Relaxed point defects in ZrGe2 (I41/amd)

Each is one defect in a periodic cell, named by the atoms that it adds and removes. Nearby atoms may have rearranged, and its site needn't be the most stable one. Unless it was free, the lattice is the bulk crystal's, which may come from another functional.

One Zr vacancy (Ge72Zr35), relaxed in r2SCAN:
107
Lattice="11.375 0 0 0 11.375 0 -17.0626 -17.0626 15.2334" pbc="T T T"
Ge 0 0 0.006
Ge 1.898 1.895 0.004
Ge 5.688 1.897 0.001
Ge 9.477 1.895 0.004
Ge 0 3.787 0.014
Ge 3.79 3.793 0
Ge 7.585 3.793 0
Ge 1.885 5.688 0.007
Ge 9.49 5.688 0.007
Ge 0 7.588 0.014
Ge 3.79 7.582 0
Ge 7.585 7.582 0
Ge 1.898 9.48 0.004
Ge 5.688 9.478 0.001
Ge 9.477 9.48 0.004
Ge 3.789 11.375 -0.002
Ge 7.586 11.375 -0.002
Zr 0 -1.908 2.196
Zr 3.8 -1.885 2.184
Zr 7.575 -1.885 2.184
Zr 0 1.908 2.196
Zr 3.8 1.885 2.184
Zr 7.575 1.885 2.184
Zr 0 5.688 2.204
Zr 3.787 5.688 2.18
Zr 7.588 5.688 2.18
Ge 5.688 0 2.911
Ge 5.688 3.803 2.935
Ge 5.688 7.572 2.935
Ge -1.873 0 3.018
Ge 1.873 0 3.018
Ge -1.912 3.766 2.996
Ge 1.912 3.766 2.996
Ge -1.912 7.609 2.996
Ge 1.912 7.609 2.996
Ge 5.688 -1.895 4.66
Ge 5.688 1.895 4.66
Ge -1.908 5.688 4.664
Ge 1.908 5.688 4.664
Ge 5.688 5.688 4.718
Ge -1.774 -1.822 4.752
Ge 1.774 -1.822 4.752
Ge -1.774 1.822 4.752
Ge 1.774 1.822 4.752
Zr -3.789 -3.781 5.416
Zr 0 -3.802 5.432
Zr 3.789 -3.781 5.416
Zr -3.791 0 5.423
Zr 3.791 0 5.423
Zr -3.789 3.781 5.416
Zr 0 3.802 5.432
Zr 3.789 3.781 5.416
Ge 0 -1.866 7.542
Ge -1.861 0 7.542
Ge 1.861 0 7.542
Ge 0 1.866 7.542
Ge -5.688 -7.599 7.614
Ge -1.897 -7.577 7.617
Ge 1.897 -7.577 7.617
Ge -7.588 -5.688 7.615
Ge -3.787 -5.688 7.615
Ge 0 -5.688 7.627
Ge -5.688 -3.776 7.614
Ge -1.897 -3.798 7.617
Ge 1.897 -3.798 7.617
Ge -7.58 -1.889 7.612
Ge -3.795 -1.889 7.612
Ge -5.688 0 7.621
Ge -7.58 1.889 7.612
Ge -3.795 1.889 7.612
Zr -9.482 -9.486 9.779
Zr -5.688 -9.476 9.805
Zr -1.893 -9.486 9.779
Zr -9.476 -5.688 9.807
Zr -5.688 -5.688 9.798
Zr -1.899 -5.688 9.807
Zr -9.482 -1.889 9.779
Zr -5.688 -1.899 9.805
Zr -1.893 -1.889 9.779
Ge -11.375 -11.375 10.516
Ge -7.586 -11.375 10.533
Ge -3.789 -11.375 10.533
Ge -11.375 -7.591 10.531
Ge -7.585 -7.587 10.549
Ge -3.79 -7.587 10.549
Ge -11.375 -3.784 10.531
Ge -7.585 -3.788 10.549
Ge -3.79 -3.788 10.549
Ge -13.27 -11.375 12.279
Ge -9.48 -11.375 12.279
Ge -5.688 -11.375 12.291
Ge -13.269 -7.587 12.289
Ge -9.481 -7.587 12.289
Ge -5.688 -7.585 12.298
Ge -13.269 -3.788 12.289
Ge -9.481 -3.788 12.289
Ge -5.688 -3.79 12.298
Zr -11.375 -13.268 13.038
Zr -7.584 -13.27 13.046
Zr -3.791 -13.27 13.046
Zr -11.375 -9.482 13.038
Zr -7.584 -9.48 13.046
Zr -3.791 -9.48 13.046
Zr -11.375 -5.688 13.04
Zr -7.586 -5.688 13.043
Zr -3.789 -5.688 13.043
Ge -11.375 -11.375 15.224

One Ge vacancy (Ge71Zr36), relaxed in r2SCAN:
107
Lattice="11.375 0 0 0 11.375 0 -17.0626 -17.0626 15.2334" pbc="T T T"
Ge 3.788 0 0.015
Ge 7.587 0 0.015
Ge 1.824 1.824 0
Ge 9.551 1.824 0
Ge 5.688 1.901 0.007
Ge 3.743 3.743 0
Ge 7.632 3.743 0
Ge 5.688 5.688 0
Ge 3.743 7.632 0
Ge 7.632 7.632 0
Ge 5.688 9.474 0.007
Ge 1.824 9.551 0
Ge 9.551 9.551 0
Zr 0 -1.962 2.198
Zr 3.797 -1.895 2.194
Zr 7.578 -1.895 2.194
Zr 3.797 1.895 2.194
Zr 7.578 1.895 2.194
Zr 0 1.962 2.198
Zr 0 5.688 2.174
Zr 3.792 5.688 2.181
Zr 7.583 5.688 2.181
Ge -1.844 0 2.827
Ge 1.844 0 2.827
Ge 5.688 0 2.939
Ge -1.905 3.802 2.928
Ge 1.905 3.802 2.928
Ge 5.688 3.791 2.931
Ge -1.905 7.573 2.928
Ge 1.905 7.573 2.928
Ge 5.688 7.584 2.931
Ge -1.892 -1.877 4.643
Ge 1.892 -1.877 4.643
Ge -1.892 1.877 4.643
Ge 1.892 1.877 4.643
Ge 5.688 -1.897 4.681
Ge 5.688 1.897 4.681
Ge -1.897 5.688 4.686
Ge 1.897 5.688 4.686
Ge 5.688 5.688 4.686
Zr -3.788 -3.788 5.427
Zr 0 -3.788 5.426
Zr 3.788 -3.788 5.427
Zr -3.789 0 5.437
Zr 0 0 5.431
Zr 3.789 0 5.437
Zr -3.788 3.788 5.427
Zr 0 3.788 5.426
Zr 3.788 3.788 5.427
Ge -5.688 -7.587 7.613
Ge -1.898 -7.585 7.617
Ge 1.898 -7.585 7.617
Ge -7.583 -5.688 7.621
Ge -3.792 -5.688 7.621
Ge 0 -5.688 7.617
Ge -5.688 -3.788 7.613
Ge -1.898 -3.79 7.617
Ge 1.898 -3.79 7.617
Ge -7.583 -1.896 7.617
Ge -3.792 -1.896 7.617
Ge 0 -1.895 7.613
Ge -5.688 0 7.617
Ge -1.899 0 7.62
Ge 1.899 0 7.62
Ge -7.583 1.896 7.617
Ge -3.792 1.896 7.617
Ge 0 1.895 7.613
Zr -9.475 -9.476 9.806
Zr -5.688 -9.477 9.796
Zr -1.9 -9.476 9.806
Zr -9.476 -5.688 9.808
Zr -5.688 -5.688 9.802
Zr -1.899 -5.688 9.808
Zr -9.475 -1.899 9.806
Zr -5.688 -1.898 9.796
Zr -1.9 -1.899 9.806
Ge -11.375 -11.375 10.547
Ge -11.375 -7.584 10.547
Ge -11.375 -3.791 10.547
Ge -7.585 -11.375 10.552
Ge -3.79 -11.375 10.552
Ge -7.565 -7.579 10.59
Ge -3.81 -7.579 10.59
Ge -7.565 -3.796 10.59
Ge -3.81 -3.796 10.59
Ge -13.272 -11.375 12.303
Ge -9.479 -11.375 12.303
Ge -5.688 -11.375 12.295
Ge -13.26 -7.592 12.305
Ge -9.49 -7.592 12.305
Ge -13.26 -3.783 12.305
Ge -9.49 -3.783 12.305
Ge -5.688 -7.532 12.406
Ge -5.688 -3.843 12.406
Zr -7.583 -13.266 13.04
Zr -3.792 -13.266 13.04
Zr -7.583 -9.485 13.04
Zr -3.792 -9.485 13.04
Zr -7.65 -5.688 13.035
Zr -3.725 -5.688 13.035
Zr -11.375 -13.27 13.052
Zr -11.375 -9.48 13.052
Zr -11.375 -5.688 13.059
Ge -5.688 -13.274 15.218
Ge -15.161 -11.375 15.227
Ge -7.589 -11.375 15.227
Ge -5.688 -9.476 15.218
